Relaxed structures: Fm-3m TiN(100) on R-3m RbTmS2(10-14)

12 cells of TiN(100) on 3 of RbTmS2(10-14), with [011] along [20-2-1]; the film is strained by −0.2% and −1.0% in the plane and +0.4% along its normal. The learned potential PET-MAD placed the film on the substrate, for up to three pairs of terminations. DFT then relaxed up to 6 Å on each side of the interface, with the rest of the substrate held and the rest of the film rigid, and the same atoms of each slab alone.

The interface (72 N, 21 Rb, 42 S, 72 Ti and 21 Tm atoms), relaxed in r2SCAN+rVV10:
228
Lattice="0 8.8867 0 -11.9452 0 0 0 0 44.8" pbc="T T F"
Rb -11.94 6.9 6.601
Rb -7.958 6.9 6.601
Rb -3.977 6.9 6.601
S -9.953 0.661 6.659
S -5.971 0.661 6.659
S -1.99 0.661 6.659
Tm -7.963 2.396 7.106
Tm -3.982 2.396 7.106
Tm 0 2.396 7.106
S -9.954 4.309 7.093
S -5.973 4.309 7.093
S -1.991 4.309 7.093
S -7.964 2.485 9.754
S -3.982 2.485 9.754
S 0 2.485 9.754
Tm -9.955 4.403 9.859
Tm -5.973 4.403 9.859
Tm -1.992 4.403 9.859
Rb -9.952 8.766 9.852
Rb -5.971 8.766 9.852
Rb -1.989 8.766 9.852
S -7.964 6.242 10.069
S -3.982 6.242 10.069
S -0.001 6.242 10.069
S -9.954 4.356 12.645
S -5.973 4.356 12.645
S -1.991 4.356 12.645
Rb -7.963 1.751 12.877
Rb -3.982 1.751 12.877
Rb 0 1.751 12.877
Tm -7.963 6.194 12.877
Tm -3.982 6.194 12.877
Tm 0 6.194 12.877
S -9.954 8.032 13.109
S -5.973 8.032 13.109
S -1.991 8.032 13.109
S -7.963 6.14 15.596
S -3.982 6.14 15.596
S 0 6.14 15.596
Rb -9.954 3.535 15.828
Rb -5.973 3.535 15.828
Rb -1.991 3.535 15.828
Tm -9.954 7.978 15.828
Tm -5.973 7.978 15.828
Tm -1.991 7.978 15.828
S -7.963 0.929 16.06
S -3.982 0.929 16.06
S 0 0.929 16.06
S -9.954 7.924 18.547
S -5.973 7.924 18.547
S -1.991 7.924 18.547
Tm -7.963 0.875 18.779
Tm -3.982 0.875 18.779
Tm 0 0.875 18.779
Rb -7.963 5.319 18.779
Rb -3.982 5.319 18.779
Rb 0 5.319 18.779
S -9.954 2.713 19.011
S -5.973 2.713 19.011
S -1.991 2.713 19.011
S -7.955 0.844 21.505
S -3.99 0.844 21.506
S 0 0.859 21.527
Rb -9.928 7.126 21.733
Rb -5.973 7.109 21.703
Rb -2.017 7.126 21.735
Tm -9.917 2.683 21.756
Tm -5.973 2.704 21.75
Tm -2.028 2.683 21.758
S 0.001 4.522 21.945
S -7.947 4.507 21.967
S -3.999 4.509 21.969
S -9.928 2.716 24.529
S -2.016 2.719 24.529
Rb -7.957 0.095 24.63
Rb -3.988 0.096 24.632
S -5.974 2.658 24.558
Tm -11.941 4.543 24.554
Rb 0.001 0.116 24.677
Tm -7.891 4.538 24.757
Tm -4.058 4.538 24.756
S -5.975 6.369 24.799
S -9.884 6.292 24.87
S -2.059 6.288 24.876
N -7.545 4.514 27.193
N -4.431 4.514 27.197
N -7.505 1.536 27.449
Ti -5.988 2.978 27.428
Ti -5.987 6.07 27.38
N -10.493 1.533 27.53
N -4.473 1.535 27.451
N -1.488 1.533 27.533
N -10.521 4.51 27.484
N -1.462 4.51 27.494
Ti -9.067 6.049 27.501
Ti -2.913 6.049 27.508
N -7.512 7.517 27.464
N -4.465 7.518 27.466
Ti -9.045 3.001 27.555
Ti -2.935 3.001 27.562
N -10.504 7.534 27.571
N -1.477 7.535 27.575
Ti -8.988 0.083 27.712
Ti -5.989 0.081 27.666
Ti -2.992 0.083 27.715
Ti -0.019 3.018 27.679
Ti -0.02 6.035 27.667
Ti -0.018 0.085 27.764
N -5.99 3.06 29.519
Ti -7.474 4.536 29.486
Ti -4.506 4.536 29.49
N -5.99 5.996 29.524
N -5.99 0.08 29.614
Ti -7.477 1.599 29.616
Ti -4.503 1.599 29.618
N -8.967 3.057 29.578
N -3.013 3.057 29.582
N -0.017 3.055 29.641
Ti -10.451 4.531 29.629
Ti -1.529 4.531 29.632
N -8.97 5.998 29.579
N -3.009 5.998 29.582
N -0.017 5.999 29.641
Ti -7.478 7.44 29.611
Ti -4.503 7.441 29.613
N -8.962 0.081 29.653
N -3.018 0.081 29.656
N -0.017 0.082 29.699
Ti -10.459 1.578 29.691
Ti -1.52 1.578 29.693
Ti -10.455 7.47 29.688
Ti -1.524 7.471 29.69
Ti -8.968 0.085 31.717
Ti -5.989 0.084 31.694
Ti -3.011 0.084 31.718
Ti -0.017 0.086 31.744
N -7.477 1.57 31.746
N -4.502 1.57 31.747
Ti -0.017 3.047 31.723
Ti -8.965 3.051 31.69
Ti -5.99 3.052 31.665
Ti -3.014 3.05 31.691
N -7.477 4.527 31.703
N -4.502 4.527 31.704
Ti -8.966 6.002 31.696
Ti -5.99 6 31.674
Ti -3.013 6.002 31.697
Ti -0.017 6.006 31.72
N -7.478 7.484 31.745
N -4.502 7.484 31.746
N -10.465 1.568 31.781
N -1.514 1.567 31.782
N -10.464 4.527 31.755
N -1.515 4.527 31.756
N -10.465 7.488 31.781
N -1.514 7.488 31.782
N -8.974 0.084 33.835
N -5.988 0.084 33.835
N -3.002 0.084 33.835
N -0.015 0.084 33.835
N -8.974 3.046 33.835
N -5.988 3.046 33.835
N -3.002 3.046 33.835
N -0.015 3.046 33.835
N -8.974 6.008 33.835
N -5.988 6.008 33.835
N -3.002 6.008 33.835
N -0.015 6.008 33.835
Ti -10.469 1.566 33.865
Ti -7.483 1.566 33.865
Ti -4.497 1.566 33.865
Ti -1.51 1.566 33.865
Ti -10.469 4.528 33.865
Ti -7.483 4.528 33.865
Ti -4.497 4.528 33.865
Ti -1.51 4.528 33.865
Ti -10.469 7.49 33.865
Ti -7.483 7.49 33.865
Ti -4.497 7.49 33.865
Ti -1.51 7.49 33.865
Ti -8.976 0.083 35.949
Ti -5.99 0.083 35.949
Ti -3.003 0.083 35.949
Ti -0.017 0.083 35.949
Ti -8.976 3.046 35.949
Ti -5.99 3.046 35.949
Ti -3.003 3.046 35.949
Ti -0.017 3.046 35.949
Ti -8.976 6.008 35.949
Ti -5.99 6.008 35.949
Ti -3.003 6.008 35.949
Ti -0.017 6.008 35.949
N -10.467 1.565 35.97
N -7.481 1.565 35.97
N -4.494 1.565 35.97
N -1.508 1.565 35.97
N -10.467 4.527 35.97
N -7.481 4.527 35.97
N -4.494 4.527 35.97
N -1.508 4.527 35.97
N -10.467 7.489 35.97
N -7.481 7.489 35.97
N -4.494 7.489 35.97
N -1.508 7.489 35.97
Ti -10.467 1.564 37.957
Ti -7.48 1.564 37.957
Ti -4.494 1.564 37.957
Ti -1.508 1.564 37.957
Ti -10.467 4.526 37.957
Ti -7.48 4.526 37.957
Ti -4.494 4.526 37.957
Ti -1.508 4.526 37.957
Ti -10.467 7.488 37.957
Ti -7.48 7.488 37.957
Ti -4.494 7.488 37.957
Ti -1.508 7.488 37.957
N -8.972 0.085 38.146
N -5.986 0.085 38.146
N -3 0.085 38.146
N -0.014 0.085 38.146
N -8.972 3.047 38.146
N -5.986 3.047 38.146
N -3 3.047 38.146
N -0.014 3.047 38.146
N -8.972 6.009 38.146
N -5.986 6.009 38.146
N -3 6.009 38.146
N -0.014 6.009 38.146

The strained slab of Fm-3m TiN(100) alone (72 N and 72 Ti atoms), relaxed in r2SCAN+rVV10:
144
Lattice="0 8.8867 0 -11.9452 0 0 0 0 24" pbc="T T F"
N -10.468 1.579 6.659
N -7.482 1.579 6.659
N -4.496 1.579 6.659
N -1.509 1.579 6.659
N -10.468 4.542 6.659
N -7.482 4.542 6.659
N -4.496 4.542 6.659
N -1.509 4.542 6.659
N -10.468 7.504 6.659
N -7.482 7.504 6.659
N -4.495 7.504 6.659
N -1.509 7.504 6.659
Ti -8.975 0.098 6.837
Ti -5.989 0.098 6.837
Ti -3.002 0.098 6.837
Ti -0.016 0.098 6.837
Ti -8.975 3.061 6.837
Ti -5.989 3.061 6.837
Ti -3.002 3.061 6.837
Ti -0.016 3.061 6.837
Ti -8.975 6.023 6.837
Ti -5.989 6.023 6.837
Ti -3.002 6.023 6.837
Ti -0.016 6.023 6.837
N -8.975 0.098 8.815
N -5.989 0.098 8.815
N -3.002 0.098 8.815
N -0.016 0.098 8.815
N -8.975 3.061 8.815
N -5.989 3.061 8.815
N -3.002 3.061 8.815
N -0.016 3.061 8.815
N -8.975 6.023 8.815
N -5.989 6.023 8.815
N -3.002 6.023 8.815
N -0.016 6.023 8.815
Ti -10.468 1.58 8.852
Ti -7.481 1.58 8.852
Ti -4.496 1.579 8.853
Ti -1.509 1.58 8.852
Ti -10.468 4.542 8.852
Ti -7.482 4.542 8.852
Ti -4.495 4.542 8.852
Ti -1.509 4.542 8.852
Ti -10.468 7.504 8.852
Ti -7.482 7.504 8.852
Ti -4.495 7.504 8.852
Ti -1.509 7.504 8.852
Ti -8.974 0.098 10.906
Ti -5.988 0.099 10.906
Ti -3.002 0.099 10.906
Ti -0.016 0.098 10.906
Ti -8.975 3.061 10.906
Ti -5.988 3.061 10.906
Ti -3.002 3.061 10.906
Ti -0.016 3.061 10.906
Ti -8.975 6.023 10.906
Ti -5.988 6.023 10.906
Ti -3.002 6.023 10.906
Ti -0.016 6.023 10.906
N -10.467 1.58 10.97
N -7.481 1.58 10.97
N -4.495 1.58 10.97
N -1.509 1.58 10.97
N -10.468 4.542 10.97
N -7.481 4.542 10.97
N -4.495 4.542 10.97
N -1.509 4.542 10.97
N -10.467 7.504 10.97
N -7.481 7.504 10.97
N -4.495 7.504 10.97
N -1.509 7.504 10.97
N -8.973 0.098 13.047
N -5.987 0.098 13.047
N -3.001 0.098 13.047
N -0.015 0.098 13.047
N -8.973 3.061 13.047
N -5.987 3.061 13.047
N -3.001 3.061 13.047
N -0.015 3.061 13.047
N -8.973 6.023 13.047
N -5.987 6.023 13.047
N -3.001 6.023 13.047
N -0.015 6.023 13.047
Ti -10.469 1.581 13.078
Ti -7.482 1.581 13.078
Ti -4.496 1.581 13.078
Ti -1.51 1.581 13.078
Ti -10.469 4.543 13.078
Ti -7.482 4.543 13.078
Ti -4.496 4.543 13.078
Ti -1.51 4.543 13.078
Ti -10.469 7.505 13.078
Ti -7.482 7.505 13.078
Ti -4.496 7.505 13.078
Ti -1.51 7.505 13.078
Ti -8.975 0.098 15.162
Ti -5.989 0.098 15.162
Ti -3.003 0.098 15.162
Ti -0.016 0.098 15.162
N -10.466 1.579 15.182
N -7.48 1.579 15.182
N -4.494 1.579 15.182
N -1.507 1.579 15.182
Ti -8.975 3.06 15.162
Ti -5.989 3.06 15.162
Ti -3.003 3.06 15.162
Ti -0.016 3.06 15.162
N -10.466 4.541 15.182
N -7.48 4.541 15.182
N -4.494 4.541 15.182
N -1.507 4.541 15.182
Ti -8.975 6.022 15.162
Ti -5.989 6.022 15.162
Ti -3.003 6.022 15.162
Ti -0.016 6.022 15.162
N -10.466 7.503 15.182
N -7.48 7.503 15.182
N -4.494 7.503 15.182
N -1.507 7.503 15.182
Ti -10.466 1.578 17.169
Ti -7.48 1.578 17.169
Ti -4.494 1.578 17.169
Ti -1.507 1.578 17.169
Ti -10.466 4.541 17.169
Ti -7.48 4.541 17.169
Ti -4.494 4.541 17.169
Ti -1.507 4.541 17.169
Ti -10.466 7.503 17.169
Ti -7.48 7.503 17.169
Ti -4.494 7.503 17.169
Ti -1.507 7.503 17.169
N -8.972 0.099 17.358
N -5.986 0.099 17.358
N -2.999 0.099 17.358
N -0.013 0.099 17.358
N -8.972 3.062 17.358
N -5.986 3.062 17.358
N -2.999 3.062 17.358
N -0.013 3.062 17.358
N -8.972 6.024 17.358
N -5.986 6.024 17.358
N -2.999 6.024 17.358
N -0.013 6.024 17.358
